Relaxed structures from a DFT study of Al(iBu)3 adsorbed on bare Cu(111)

They can include metastable forms and reference structures, such as a clean host or a free molecule. Learned potentials proposed many of the starting structures, and made any amorphous part.

A slab (AlC12Cu108H27), relaxed in r2SCAN+rVV10 with the first 54 atoms held:
148
Lattice="13.0813 0 0 -6.5407 11.3288 0 0 0 30" pbc="T T F"
Cu 2.907 0 5
Cu 7.267 0 5
Cu 11.628 0 5
Cu 0.727 1.259 5
Cu 5.087 1.259 5
Cu 9.448 1.259 5
Cu -1.454 2.518 5
Cu 2.907 2.518 5
Cu 7.267 2.518 5
Cu 0.727 3.776 5
Cu 5.087 3.776 5
Cu 9.448 3.776 5
Cu -1.454 5.035 5
Cu 2.907 5.035 5
Cu 7.267 5.035 5
Cu -3.634 6.294 5
Cu 0.727 6.294 5
Cu 5.087 6.294 5
Cu -1.454 7.553 5
Cu 2.907 7.553 5
Cu 7.267 7.553 5
Cu -3.634 8.811 5
Cu 0.727 8.811 5
Cu 5.087 8.811 5
Cu -5.814 10.07 5
Cu -1.454 10.07 5
Cu 2.907 10.07 5
Cu 1.454 0 7.056
Cu 5.814 0 7.056
Cu 10.174 0 7.056
Cu -0.727 1.259 7.056
Cu 3.634 1.259 7.056
Cu 7.994 1.259 7.056
Cu 1.454 2.518 7.056
Cu 5.814 2.518 7.056
Cu 10.174 2.518 7.056
Cu -0.727 3.776 7.056
Cu 3.634 3.776 7.056
Cu 7.994 3.776 7.056
Cu -2.907 5.035 7.056
Cu 1.454 5.035 7.056
Cu 5.814 5.035 7.056
Cu -0.727 6.294 7.056
Cu 3.634 6.294 7.056
Cu 7.994 6.294 7.056
Cu -2.907 7.553 7.056
Cu 1.454 7.553 7.056
Cu 5.814 7.553 7.056
Cu -5.087 8.811 7.056
Cu -0.727 8.811 7.056
Cu 3.634 8.811 7.056
Cu -2.907 10.07 7.056
Cu 1.454 10.07 7.056
Cu 5.814 10.07 7.056
Cu 2.175 1.244 9.091
Cu 6.533 1.244 9.1
Cu 10.897 1.254 9.114
Cu -0.011 2.504 9.105
Cu 4.357 2.505 9.096
Cu 8.711 2.503 9.092
Cu 2.164 3.762 9.114
Cu 6.535 3.762 9.096
Cu 10.895 3.766 9.106
Cu -0.006 5.019 9.106
Cu 4.354 5.021 9.101
Cu 8.714 5.025 9.099
Cu -2.183 6.273 9.114
Cu 2.174 6.278 9.099
Cu 6.535 6.282 9.097
Cu -0.007 7.542 9.092
Cu 4.353 7.538 9.098
Cu 8.714 7.541 9.101
Cu -2.19 8.801 9.097
Cu 2.171 8.797 9.095
Cu 6.531 8.799 9.098
Cu -4.368 10.059 9.096
Cu -0.009 10.057 9.1
Cu 4.351 10.057 9.101
Cu -2.186 11.316 9.1
Cu 2.171 11.312 9.096
Cu 6.53 11.315 9.099
Cu 0.732 1.235 11.116
Cu 5.079 1.236 11.143
Cu 9.418 1.235 11.121
Cu 2.909 2.483 11.12
Cu 7.25 2.496 11.141
Cu 9.424 3.746 11.116
Cu 5.08 3.751 11.137
Cu 2.904 5.021 11.127
Cu 7.244 5.014 11.132
Cu 0.711 6.29 11.118
Cu 5.081 6.278 11.138
Cu 9.428 6.279 11.127
Cu 2.9 7.544 11.133
Cu 7.251 7.535 11.14
Cu -1.458 7.551 11.122
Cu -3.643 8.798 11.138
Cu 0.717 8.797 11.14
Cu 5.077 8.787 11.138
Cu 2.889 10.05 11.136
Cu 7.264 10.041 11.133
Cu -1.463 10.054 11.142
Cu -3.64 11.305 11.14
Cu 0.712 11.308 11.141
Cu 5.076 11.3 11.127
Cu 11.615 2.514 11.18
Cu 0.703 3.748 11.181
Cu -1.45 5.009 11.183
H 11.796 0.341 13.008
H 2.499 4.981 13.008
H -3.399 5.975 13.007
Al -0.735 3.751 13.498
H 10.316 2.174 13.834
H 1.648 2.785 13.822
H -1.086 6.299 13.846
H 9.052 3.821 13.931
H 0.856 0.874 14.023
H 0.966 6.572 14.008
C 11.777 0.636 14.092
C 2.248 4.818 14.091
C -3.15 5.803 14.089
C 11.362 2.103 14.156
C 1.186 3.724 14.15
C -1.673 5.426 14.156
H 3.916 3.447 14.323
H 3.215 11.207 14.316
H -2.795 7.923 14.395
H 7.947 5.054 14.54
C 0.096 0.36 14.616
C 8.985 4.711 14.562
H 4.332 5.143 14.621
C 1.784 6.169 14.611
H 2.598 6.898 14.592
H 8.602 7.432 14.644
H 4.473 9.996 14.614
H 6.863 10.619 14.587
C 4.208 11.049 14.746
C 3.553 4.386 14.751
C -3.437 7.128 14.785
H 11.333 2.393 15.226
H 0.951 3.548 15.219
H -1.413 5.293 15.225
H 9.224 4.412 15.587
H 1.428 6.083 15.642
H 0.193 0.699 15.652
H 3.403 4.231 15.824
H 4.145 11.253 15.82
H -3.25 7.041 15.86

A slab (AlC12Cu108H27), relaxed in r2SCAN+rVV10 with the first 54 atoms held:
148
Lattice="13.0813 0 0 -6.5407 11.3288 0 0 0 30" pbc="T T F"
Cu 2.907 0 5
Cu 7.267 0 5
Cu 11.628 0 5
Cu 0.727 1.259 5
Cu 5.087 1.259 5
Cu 9.448 1.259 5
Cu -1.454 2.518 5
Cu 2.907 2.518 5
Cu 7.267 2.518 5
Cu 0.727 3.776 5
Cu 5.087 3.776 5
Cu 9.448 3.776 5
Cu -1.454 5.035 5
Cu 2.907 5.035 5
Cu 7.267 5.035 5
Cu -3.634 6.294 5
Cu 0.727 6.294 5
Cu 5.087 6.294 5
Cu -1.454 7.553 5
Cu 2.907 7.553 5
Cu 7.267 7.553 5
Cu -3.634 8.811 5
Cu 0.727 8.811 5
Cu 5.087 8.811 5
Cu -5.814 10.07 5
Cu -1.454 10.07 5
Cu 2.907 10.07 5
Cu 1.454 0 7.056
Cu 5.814 0 7.056
Cu 10.174 0 7.056
Cu -0.727 1.259 7.056
Cu 3.634 1.259 7.056
Cu 7.994 1.259 7.056
Cu 1.454 2.518 7.056
Cu 5.814 2.518 7.056
Cu 10.174 2.518 7.056
Cu -0.727 3.776 7.056
Cu 3.634 3.776 7.056
Cu 7.994 3.776 7.056
Cu -2.907 5.035 7.056
Cu 1.454 5.035 7.056
Cu 5.814 5.035 7.056
Cu -0.727 6.294 7.056
Cu 3.634 6.294 7.056
Cu 7.994 6.294 7.056
Cu -2.907 7.553 7.056
Cu 1.454 7.553 7.056
Cu 5.814 7.553 7.056
Cu -5.087 8.811 7.056
Cu -0.727 8.811 7.056
Cu 3.634 8.811 7.056
Cu -2.907 10.07 7.056
Cu 1.454 10.07 7.056
Cu 5.814 10.07 7.056
Cu 2.171 1.248 9.09
Cu 6.533 1.243 9.099
Cu -0.032 2.504 9.14
Cu 4.359 2.505 9.095
Cu 8.711 2.504 9.089
Cu 10.904 3.745 9.135
Cu 2.169 3.762 9.101
Cu 6.535 3.763 9.095
Cu -0.003 5.023 9.082
Cu 4.353 5.021 9.101
Cu 8.717 5.026 9.095
Cu -2.188 6.28 9.095
Cu 2.172 6.277 9.104
Cu 6.535 6.283 9.097
Cu -0.008 7.54 9.094
Cu 4.351 7.537 9.095
Cu 8.712 7.544 9.1
Cu -2.19 8.802 9.096
Cu 2.169 8.796 9.093
Cu 6.529 8.8 9.095
Cu -4.367 10.061 9.095
Cu -0.008 10.057 9.098
Cu 4.349 10.058 9.093
Cu -2.186 11.317 9.099
Cu 2.174 11.313 9.091
Cu 6.53 11.317 9.098
Cu 10.907 1.273 9.153
Cu 0.739 1.228 11.116
Cu 5.076 1.239 11.143
Cu 9.402 1.232 11.108
Cu 2.906 2.489 11.116
Cu 7.244 2.497 11.137
Cu 0.717 3.774 11.133
Cu 5.079 3.752 11.138
Cu 9.412 3.757 11.105
Cu -1.442 5.032 11.12
Cu 2.91 5.021 11.133
Cu 7.242 5.018 11.132
Cu 0.707 6.287 11.131
Cu 5.079 6.279 11.137
Cu 9.432 6.282 11.121
Cu 2.896 7.541 11.132
Cu 7.252 7.535 11.139
Cu -1.461 7.556 11.123
Cu -3.644 8.799 11.136
Cu 0.715 8.795 11.139
Cu 5.074 8.782 11.133
Cu 2.885 10.046 11.129
Cu 7.264 10.037 11.126
Cu -1.463 10.055 11.139
Cu -3.637 11.305 11.138
Cu 0.708 11.306 11.141
Cu 5.076 11.285 11.112
Cu 11.621 2.51 11.451
H -3.33 5.997 13.017
H 11.524 0.024 13.09
H 2.53 4.869 13.072
H 10.214 2.129 13.393
Al -0.679 3.98 13.371
H 0.737 0.802 13.599
C 11.293 2.11 13.599
H 9.046 3.83 13.937
H 1.025 6.594 13.891
C 11.682 0.675 13.981
H 1.542 2.788 13.968
C 2.232 4.804 14.15
C -3.179 5.825 14.116
C 1.119 3.759 14.244
H -1.097 6.312 14.192
C -1.723 5.419 14.315
C 0.05 0.5 14.397
H 7.88 5.08 14.362
H -2.844 7.945 14.429
H 3.83 3.39 14.546
C 8.909 4.746 14.518
H 2.642 6.902 14.519
H 11.317 2.689 14.553
C 1.801 6.204 14.557
H 8.542 7.457 14.576
H 6.801 10.783 14.631
H 9.693 0.191 14.712
H 4.303 5.085 14.747
C -3.509 7.154 14.786
C 3.49 4.369 14.894
C 10.731 0.134 15.047
H 0.28 1.102 15.281
H 0.843 3.661 15.31
H 4.417 10.419 15.28
H -1.591 5.133 15.375
H 9.027 4.492 15.577
H 1.4 6.205 15.575
H -3.389 7.075 15.871
H 10.822 0.716 15.97
H 3.292 4.294 15.968

A slab (AlC12Cu108H27), relaxed in r2SCAN+rVV10 with the first 54 atoms held:
148
Lattice="13.0813 0 0 -6.5407 11.3288 0 0 0 30" pbc="T T F"
Cu 2.907 0 5
Cu 7.267 0 5
Cu 11.628 0 5
Cu 0.727 1.259 5
Cu 5.087 1.259 5
Cu 9.448 1.259 5
Cu -1.454 2.518 5
Cu 2.907 2.518 5
Cu 7.267 2.518 5
Cu 0.727 3.776 5
Cu 5.087 3.776 5
Cu 9.448 3.776 5
Cu -1.454 5.035 5
Cu 2.907 5.035 5
Cu 7.267 5.035 5
Cu -3.634 6.294 5
Cu 0.727 6.294 5
Cu 5.087 6.294 5
Cu -1.454 7.553 5
Cu 2.907 7.553 5
Cu 7.267 7.553 5
Cu -3.634 8.811 5
Cu 0.727 8.811 5
Cu 5.087 8.811 5
Cu -5.814 10.07 5
Cu -1.454 10.07 5
Cu 2.907 10.07 5
Cu 1.454 0 7.056
Cu 5.814 0 7.056
Cu 10.174 0 7.056
Cu -0.727 1.259 7.056
Cu 3.634 1.259 7.056
Cu 7.994 1.259 7.056
Cu 1.454 2.518 7.056
Cu 5.814 2.518 7.056
Cu 10.174 2.518 7.056
Cu -0.727 3.776 7.056
Cu 3.634 3.776 7.056
Cu 7.994 3.776 7.056
Cu -2.907 5.035 7.056
Cu 1.454 5.035 7.056
Cu 5.814 5.035 7.056
Cu -0.727 6.294 7.056
Cu 3.634 6.294 7.056
Cu 7.994 6.294 7.056
Cu -2.907 7.553 7.056
Cu 1.454 7.553 7.056
Cu 5.814 7.553 7.056
Cu -5.087 8.811 7.056
Cu -0.727 8.811 7.056
Cu 3.634 8.811 7.056
Cu -2.907 10.07 7.056
Cu 1.454 10.07 7.056
Cu 5.814 10.07 7.056
Cu 2.175 1.245 9.091
Cu 6.534 1.246 9.1
Cu 10.895 1.254 9.108
Cu -0.011 2.503 9.099
Cu 4.357 2.505 9.096
Cu 8.713 2.508 9.098
Cu 2.163 3.762 9.113
Cu 6.535 3.762 9.097
Cu 10.893 3.769 9.116
Cu -0.01 5.018 9.115
Cu 4.353 5.02 9.101
Cu 8.713 5.023 9.1
Cu -2.18 6.27 9.118
Cu 2.174 6.278 9.098
Cu 6.534 6.281 9.096
Cu -0.007 7.542 9.093
Cu 4.352 7.536 9.097
Cu 8.712 7.544 9.093
Cu -2.188 8.801 9.095
Cu 2.171 8.797 9.094
Cu 6.529 8.8 9.096
Cu -4.367 10.061 9.093
Cu -0.007 10.059 9.099
Cu 4.35 10.055 9.099
Cu -2.185 11.317 9.098
Cu 2.172 11.314 9.096
Cu 6.53 11.317 9.096
Cu 0.731 1.237 11.115
Cu 5.079 1.237 11.143
Cu 9.419 1.241 11.123
Cu 2.911 2.483 11.121
Cu 7.25 2.498 11.144
Cu 5.081 3.752 11.138
Cu 9.422 3.758 11.14
Cu 2.902 5.019 11.126
Cu 7.245 5.017 11.133
Cu 0.715 6.291 11.117
Cu 5.078 6.276 11.138
Cu 9.426 6.285 11.114
Cu -1.461 7.547 11.122
Cu 2.9 7.545 11.131
Cu 7.248 7.536 11.132
Cu -3.643 8.801 11.127
Cu 0.716 8.798 11.139
Cu 5.075 8.785 11.135
Cu 7.264 10.042 11.127
Cu -1.462 10.055 11.14
Cu 2.887 10.051 11.135
Cu -3.64 11.306 11.137
Cu 0.713 11.31 11.142
Cu 5.073 11.298 11.116
Cu 11.617 2.509 11.169
Cu 0.7 3.742 11.178
Cu -1.454 5.009 11.223
H 11.795 0.229 12.976
H 2.459 4.964 13.002
H -3.62 7.125 13.381
Al -0.681 3.595 13.532
H 9.35 4.621 13.467
H -1.5 6.107 13.479
H 0.905 0.748 13.922
H 1.759 2.735 13.856
H 10.381 2.064 13.966
H 0.762 6.431 13.971
C 11.833 0.485 14.07
C 2.215 4.816 14.089
C -1.745 5.226 14.094
C 11.446 1.951 14.211
C 1.239 3.647 14.174
C 9.816 5.178 14.306
C 9.211 6.581 14.305
H 3.987 3.596 14.368
H 8.12 6.559 14.387
H 6.949 10.454 14.413
H 3.28 11.056 14.358
C 0.175 0.189 14.514
H 2.373 6.942 14.488
H 4.26 5.328 14.624
C 1.634 6.139 14.563
H 4.544 9.831 14.559
C 4.29 10.88 14.738
C 3.545 4.512 14.769
H -1.26 5.458 15.059
H -3.47 7.17 15.136
H 1.018 3.476 15.247
H 11.513 2.197 15.288
H 0.313 0.469 15.563
H 9.787 3.445 15.639
C 9.421 4.469 15.599
H 1.318 6.066 15.608
H 8.334 4.442 15.709
H 3.399 4.372 15.845
H 4.276 11.048 15.82
H 9.831 5.008 16.459

A slab (AlC12Cu108H27), relaxed in r2SCAN+rVV10 with the first 54 atoms held:
148
Lattice="13.0813 0 0 -6.5407 11.3288 0 0 0 30" pbc="T T F"
Cu 2.907 0 5
Cu 7.267 0 5
Cu 11.628 0 5
Cu 0.727 1.259 5
Cu 5.087 1.259 5
Cu 9.448 1.259 5
Cu -1.454 2.518 5
Cu 2.907 2.518 5
Cu 7.267 2.518 5
Cu 0.727 3.776 5
Cu 5.087 3.776 5
Cu 9.448 3.776 5
Cu -1.454 5.035 5
Cu 2.907 5.035 5
Cu 7.267 5.035 5
Cu -3.634 6.294 5
Cu 0.727 6.294 5
Cu 5.087 6.294 5
Cu -1.454 7.553 5
Cu 2.907 7.553 5
Cu 7.267 7.553 5
Cu -3.634 8.811 5
Cu 0.727 8.811 5
Cu 5.087 8.811 5
Cu -5.814 10.07 5
Cu -1.454 10.07 5
Cu 2.907 10.07 5
Cu 1.454 0 7.056
Cu 5.814 0 7.056
Cu 10.174 0 7.056
Cu -0.727 1.259 7.056
Cu 3.634 1.259 7.056
Cu 7.994 1.259 7.056
Cu 1.454 2.518 7.056
Cu 5.814 2.518 7.056
Cu 10.174 2.518 7.056
Cu -0.727 3.776 7.056
Cu 3.634 3.776 7.056
Cu 7.994 3.776 7.056
Cu -2.907 5.035 7.056
Cu 1.454 5.035 7.056
Cu 5.814 5.035 7.056
Cu -0.727 6.294 7.056
Cu 3.634 6.294 7.056
Cu 7.994 6.294 7.056
Cu -2.907 7.553 7.056
Cu 1.454 7.553 7.056
Cu 5.814 7.553 7.056
Cu -5.087 8.811 7.056
Cu -0.727 8.811 7.056
Cu 3.634 8.811 7.056
Cu -2.907 10.07 7.056
Cu 1.454 10.07 7.056
Cu 5.814 10.07 7.056
Cu 2.173 1.248 9.1
Cu 6.533 1.244 9.097
Cu 10.899 1.249 9.099
Cu -0.014 2.503 9.109
Cu 4.357 2.506 9.097
Cu 8.716 2.509 9.103
Cu 2.172 3.764 9.097
Cu 6.535 3.764 9.099
Cu 10.896 3.767 9.113
Cu -0.02 5.022 9.112
Cu 4.354 5.024 9.098
Cu 8.715 5.018 9.106
Cu -2.185 6.27 9.121
Cu 2.176 6.28 9.095
Cu 6.532 6.286 9.094
Cu -0.007 7.539 9.094
Cu 4.353 7.539 9.1
Cu 8.713 7.536 9.101
Cu -2.192 8.8 9.096
Cu 2.174 8.796 9.095
Cu 6.532 8.798 9.098
Cu -4.37 10.059 9.098
Cu -0.01 10.054 9.093
Cu 4.351 10.052 9.092
Cu -2.19 11.317 9.092
Cu 2.173 11.316 9.097
Cu 6.534 11.317 9.1
Cu 0.72 1.233 11.125
Cu 5.068 1.236 11.133
Cu 9.44 1.224 11.122
Cu 2.905 2.499 11.132
Cu 7.244 2.495 11.114
Cu 0.731 3.761 11.121
Cu 5.069 3.763 11.137
Cu 2.9 5.019 11.138
Cu 7.249 5.029 11.12
Cu 0.727 6.28 11.12
Cu 5.075 6.276 11.141
Cu 9.428 6.285 11.146
Cu -1.458 7.546 11.115
Cu 2.899 7.533 11.139
Cu 7.251 7.535 11.142
Cu -3.649 8.797 11.133
Cu 0.725 8.796 11.127
Cu 5.075 8.788 11.14
Cu 2.897 10.044 11.137
Cu 7.257 10.041 11.138
Cu -1.466 10.059 11.129
Cu -3.643 11.306 11.138
Cu 0.713 11.3 11.126
Cu 5.072 11.29 11.118
Cu 11.594 2.501 11.174
Cu 9.445 3.762 11.169
Cu -1.466 4.999 11.227
H 0.407 1.525 12.998
H 7.549 2.501 12.973
H -0.549 5.599 13.429
H -0.785 7.946 13.361
Al 10.776 3.613 13.535
H -2.977 6.743 13.545
H 9.054 0.831 13.929
H 11.209 1.07 13.885
H 0.879 3.731 13.948
H 8.46 4.625 13.997
C 0.173 1.678 14.087
C 7.782 2.588 14.069
C -1.406 5.347 14.079
C 11.761 1.969 14.185
C 8.877 3.634 14.223
H 6.143 3.982 14.346
C -2.218 6.623 14.344
C -1.33 7.865 14.315
H 7.388 0.479 14.399
H -1.907 8.786 14.442
H 6.505 10.868 14.382
C 8.205 1.197 14.513
H 5.679 2.283 14.536
H 2.115 2.573 14.454
C 1.055 2.829 14.542
H 1.615 0.138 14.615
C 6.473 3.012 14.726
C 0.558 0.371 14.771
H -0.912 5.036 15.016
H -0.574 7.813 15.105
H 11.517 2.096 15.259
H 9.13 3.673 15.3
H 8.505 1.206 15.566
H 0.853 3.076 15.59
H 9.44 5.732 15.745
C -2.959 6.577 15.678
H 0.378 0.438 15.848
H 6.603 3.101 15.809
H -3.539 7.49 15.831
H -2.24 6.497 16.5

The free adsorbate (AlC12H27), relaxed in r2SCAN+rVV10:
40
AlC12H27
Al -0.001 -0.001 0.06
C 0.489 -3.404 0.82
C -0.406 -2.967 -0.335
C -1.422 -4.063 -0.655
C -1.099 -1.632 -0.02
H 0.994 -4.346 0.599
H 1.255 -2.659 1.044
H -0.109 -3.551 1.725
H 0.23 -2.836 -1.221
H -2.051 -3.785 -1.503
H -2.078 -4.23 0.204
H -0.931 -5.01 -0.892
H -1.661 -1.747 0.919
H -1.882 -1.435 -0.769
C 4.228 0.801 -0.645
C 2.771 1.131 -0.324
C 2.702 2.118 0.837
C 1.961 -0.138 -0.018
H 4.302 0.123 -1.498
H 4.804 1.701 -0.877
H 4.701 0.311 0.211
H 2.34 1.622 -1.208
H 3.265 3.029 0.622
H 1.673 2.407 1.063
H 3.129 1.669 1.739
H 2.34 -0.571 0.921
H 2.183 -0.91 -0.77
C -3.2 1.272 0.807
C -2.362 1.841 -0.334
C -2.798 3.273 -0.641
C -0.862 1.768 -0.007
H -4.266 1.31 0.577
H -2.94 0.234 1.022
H -3.036 1.854 1.72
H -2.559 1.235 -1.229
H -2.236 3.686 -1.48
H -3.862 3.326 -0.887
H -2.622 3.915 0.226
H -0.294 2.357 -0.743
H -0.689 2.3 0.942

A slab (AlC12Cu108H27), relaxed in rev-vdW-DF2 with the first 54 atoms held:
148
Lattice="13.2553 0 0 -6.6277 11.4794 0 0 0 30.399" pbc="T T F"
Cu 2.946 0 5.066
Cu 7.364 0 5.066
Cu 11.783 0 5.066
Cu 0.737 1.276 5.066
Cu 5.155 1.276 5.066
Cu 9.574 1.276 5.066
Cu -1.473 2.551 5.066
Cu 2.946 2.551 5.066
Cu 7.364 2.551 5.066
Cu 0.737 3.826 5.066
Cu 5.155 3.826 5.066
Cu 9.574 3.826 5.066
Cu -1.473 5.102 5.066
Cu 2.946 5.102 5.066
Cu 7.364 5.102 5.066
Cu -3.682 6.378 5.066
Cu 0.737 6.378 5.066
Cu 5.155 6.378 5.066
Cu -1.473 7.654 5.066
Cu 2.946 7.654 5.066
Cu 7.364 7.654 5.066
Cu -3.682 8.928 5.066
Cu 0.737 8.928 5.066
Cu 5.155 8.928 5.066
Cu -5.891 10.204 5.066
Cu -1.473 10.204 5.066
Cu 2.946 10.204 5.066
Cu 1.473 0 7.15
Cu 5.891 0 7.15
Cu 10.309 0 7.15
Cu -0.737 1.276 7.15
Cu 3.682 1.276 7.15
Cu 8.1 1.276 7.15
Cu 1.473 2.551 7.15
Cu 5.891 2.551 7.15
Cu 10.309 2.551 7.15
Cu -0.737 3.826 7.15
Cu 3.682 3.826 7.15
Cu 8.1 3.826 7.15
Cu -2.946 5.102 7.15
Cu 1.473 5.102 7.15
Cu 5.891 5.102 7.15
Cu -0.737 6.378 7.15
Cu 3.682 6.378 7.15
Cu 8.1 6.378 7.15
Cu -2.946 7.654 7.15
Cu 1.473 7.654 7.15
Cu 5.891 7.654 7.15
Cu -5.155 8.928 7.15
Cu -0.737 8.928 7.15
Cu 3.682 8.928 7.15
Cu -2.946 10.204 7.15
Cu 1.473 10.204 7.15
Cu 5.891 10.204 7.15
Cu 2.201 1.257 9.21
Cu 6.618 1.258 9.22
Cu 11.041 1.267 9.232
Cu -0.013 2.534 9.223
Cu 4.412 2.534 9.214
Cu 8.825 2.533 9.21
Cu 2.191 3.809 9.232
Cu 6.619 3.809 9.216
Cu 11.038 3.812 9.224
Cu -0.008 5.082 9.223
Cu 4.408 5.084 9.221
Cu 8.827 5.088 9.217
Cu -2.214 6.352 9.232
Cu 2.202 6.359 9.217
Cu 6.619 6.362 9.218
Cu -0.009 7.639 9.21
Cu 4.409 7.635 9.218
Cu 8.828 7.636 9.221
Cu -2.221 8.915 9.214
Cu 2.199 8.911 9.215
Cu 6.617 8.911 9.218
Cu -4.428 10.188 9.216
Cu -0.01 10.187 9.219
Cu 4.408 10.188 9.221
Cu -2.218 11.463 9.219
Cu 2.198 11.459 9.214
Cu 6.615 11.461 9.217
Cu 0.735 1.245 11.264
Cu 5.142 1.247 11.292
Cu 9.542 1.248 11.267
Cu 2.942 2.511 11.266
Cu 7.344 2.524 11.292
Cu 11.769 2.546 11.329
Cu 0.706 3.791 11.328
Cu 5.143 3.796 11.284
Cu 9.547 3.792 11.265
Cu -1.47 5.067 11.329
Cu 2.934 5.082 11.278
Cu 7.34 5.075 11.284
Cu 0.719 6.365 11.265
Cu 5.143 6.355 11.288
Cu 9.553 6.351 11.278
Cu -1.481 7.643 11.265
Cu 2.934 7.636 11.284
Cu 7.346 7.628 11.29
Cu -3.695 8.906 11.285
Cu 0.724 8.907 11.291
Cu 5.141 8.9 11.289
Cu -1.486 10.181 11.291
Cu 2.926 10.178 11.284
Cu 7.356 10.17 11.285
Cu -3.694 11.45 11.29
Cu 5.143 11.449 11.279
Cu 0.719 11.453 11.291
H 11.94 0.417 13.244
H 2.48 5.033 13.242
H -3.397 6.006 13.239
Al -0.737 3.812 13.722
H 1.628 2.758 13.945
H -0.997 6.391 13.935
H 10.417 2.299 13.953
C 11.831 0.721 14.325
H 3.934 3.34 14.344
C 1.197 3.693 14.346
C 2.284 4.772 14.322
C -1.595 5.553 14.338
C -3.07 5.962 14.319
H -2.643 8.104 14.345
H 9.765 0.013 14.384
C 11.444 2.202 14.35
H 0.751 0.915 14.47
H 9.265 3.984 14.5
H 1.025 6.554 14.506
H 4.41 5.001 14.787
H -4.322 7.695 14.79
H 4.341 10.247 14.811
C 3.61 4.248 14.878
C -3.271 7.372 14.879
C 4.093 11.318 14.903
C -0.082 0.414 14.984
C 9.252 4.963 14.999
H 8.213 5.33 14.994
C 1.883 6.079 15.002
H 2.717 6.798 14.993
H 6.75 10.811 14.977
H 11.353 2.509 15.42
H 0.979 3.456 15.415
H -1.278 5.48 15.406
H 3.503 3.989 15.945
H -2.992 7.405 15.946
H 10.57 0.064 15.972
H -0.082 0.751 16.034
H 9.551 4.81 16.05
H 1.606 5.896 16.054

A slab (AlC12Cu108H27), relaxed in vdW-DF2 with the first 54 atoms held:
148
Lattice="13.7917 0 0 -6.8958 11.9439 0 0 0 31.629" pbc="T T F"
Cu 3.065 0 5.271
Cu 7.662 0 5.271
Cu 12.259 0 5.271
Cu 0.766 1.327 5.271
Cu 5.363 1.327 5.271
Cu 9.961 1.327 5.271
Cu -1.533 2.655 5.271
Cu 3.065 2.655 5.271
Cu 7.662 2.655 5.271
Cu 0.767 3.981 5.271
Cu 5.363 3.981 5.271
Cu 9.961 3.981 5.271
Cu -1.533 5.308 5.271
Cu 3.065 5.308 5.271
Cu 7.662 5.308 5.271
Cu -3.831 6.636 5.271
Cu 0.766 6.636 5.271
Cu 5.363 6.636 5.271
Cu -1.533 7.963 5.271
Cu 3.065 7.963 5.271
Cu 7.662 7.963 5.271
Cu -3.831 9.289 5.271
Cu 0.767 9.289 5.271
Cu 5.363 9.289 5.271
Cu -6.13 10.617 5.271
Cu -1.533 10.617 5.271
Cu 3.065 10.617 5.271
Cu 1.533 0 7.439
Cu 6.13 0 7.439
Cu 10.726 0 7.439
Cu -0.766 1.327 7.439
Cu 3.831 1.327 7.439
Cu 8.428 1.327 7.439
Cu 1.533 2.655 7.439
Cu 6.13 2.655 7.439
Cu 10.726 2.655 7.439
Cu -0.766 3.981 7.439
Cu 3.831 3.981 7.439
Cu 8.428 3.981 7.439
Cu -3.065 5.308 7.439
Cu 1.533 5.308 7.439
Cu 6.13 5.308 7.439
Cu -0.767 6.636 7.439
Cu 3.831 6.636 7.439
Cu 8.428 6.636 7.439
Cu -3.065 7.963 7.439
Cu 1.533 7.963 7.439
Cu 6.13 7.963 7.439
Cu -5.363 9.289 7.439
Cu -0.767 9.289 7.439
Cu 3.831 9.289 7.439
Cu -3.065 10.617 7.439
Cu 1.533 10.617 7.439
Cu 6.13 10.617 7.439
Cu 2.284 1.3 9.588
Cu 6.879 1.299 9.591
Cu 11.477 1.301 9.592
Cu -0.016 2.626 9.589
Cu 4.581 2.626 9.591
Cu 9.177 2.628 9.589
Cu 2.282 3.951 9.588
Cu 6.879 3.951 9.588
Cu 11.478 3.953 9.59
Cu -0.017 5.281 9.59
Cu 4.583 5.28 9.587
Cu 9.177 5.28 9.588
Cu -2.315 6.607 9.589
Cu 2.281 6.607 9.591
Cu 6.881 6.605 9.585
Cu -0.016 7.935 9.589
Cu 4.584 7.934 9.586
Cu 9.179 7.934 9.59
Cu -2.313 9.262 9.588
Cu 2.28 9.262 9.585
Cu 6.879 9.264 9.587
Cu -4.614 10.591 9.587
Cu -0.018 10.591 9.588
Cu 4.579 10.587 9.587
Cu -2.315 11.917 9.591
Cu 2.281 11.915 9.588
Cu 6.881 11.918 9.586
Cu 0.746 1.283 11.749
Cu 9.93 1.284 11.736
Cu 12.242 2.614 11.749
Cu 0.743 3.942 11.749
Cu 9.938 3.939 11.749
Cu 3.045 5.261 11.734
Cu 7.634 5.264 11.749
Cu 0.736 6.6 11.747
Cu 5.341 6.594 11.747
Cu 9.933 6.587 11.746
Cu -1.561 7.92 11.749
Cu 3.047 7.928 11.732
Cu 7.629 7.922 11.734
Cu -3.855 9.254 11.734
Cu 0.741 9.254 11.747
Cu 3.039 10.573 11.747
Cu 7.636 10.577 11.747
Cu 5.342 11.895 11.736
Cu 5.339 1.285 11.753
Cu 3.04 2.612 11.753
Cu 7.638 2.613 11.752
Cu 5.341 3.937 11.752
Cu -1.558 5.268 11.761
Cu 5.339 9.248 11.754
Cu -1.556 10.575 11.752
Cu -3.854 11.904 11.751
Cu 0.739 11.902 11.752
H 1.017 6.936 14.223
H 12.356 2.296 14.277
H 9.485 6.707 14.306
H 10.09 1.266 14.59
H 3.027 5.486 14.616
H -4.059 9.193 14.57
H -2.08 7.761 14.921
H 11.379 0.127 15.009
H 10.349 3.693 14.967
H 0.774 4.527 14.96
H 3.37 7.186 14.982
H 8.109 8.65 15.025
C 10.908 1.075 15.292
C 11.928 2.237 15.293
C 2.777 6.315 15.286
C 1.262 6.624 15.254
C 9.67 7.127 15.31
C -4.622 8.591 15.292
Al -1.577 5.336 15.487
C 11.24 3.593 15.606
C 0.422 5.361 15.587
C -2.596 7.055 15.589
H 1.582 8.678 15.934
H -0.248 0.951 16.017
H 7.766 6.394 16.1
H -0.089 8.14 16.106
H 0.081 2.671 16.229
C 0.951 7.819 16.181
H 10.468 0.951 16.287
C -0.704 1.915 16.261
H 9.089 5.241 16.283
H 3.088 6.03 16.297
C 8.836 6.302 16.314
H -4.494 9.051 16.277
H 10.832 3.545 16.631
H 0.667 5.048 16.618
H -2.41 7.455 16.601
H 1.147 7.552 17.226
H 12.717 1.856 17.291
H 9.003 6.661 17.335
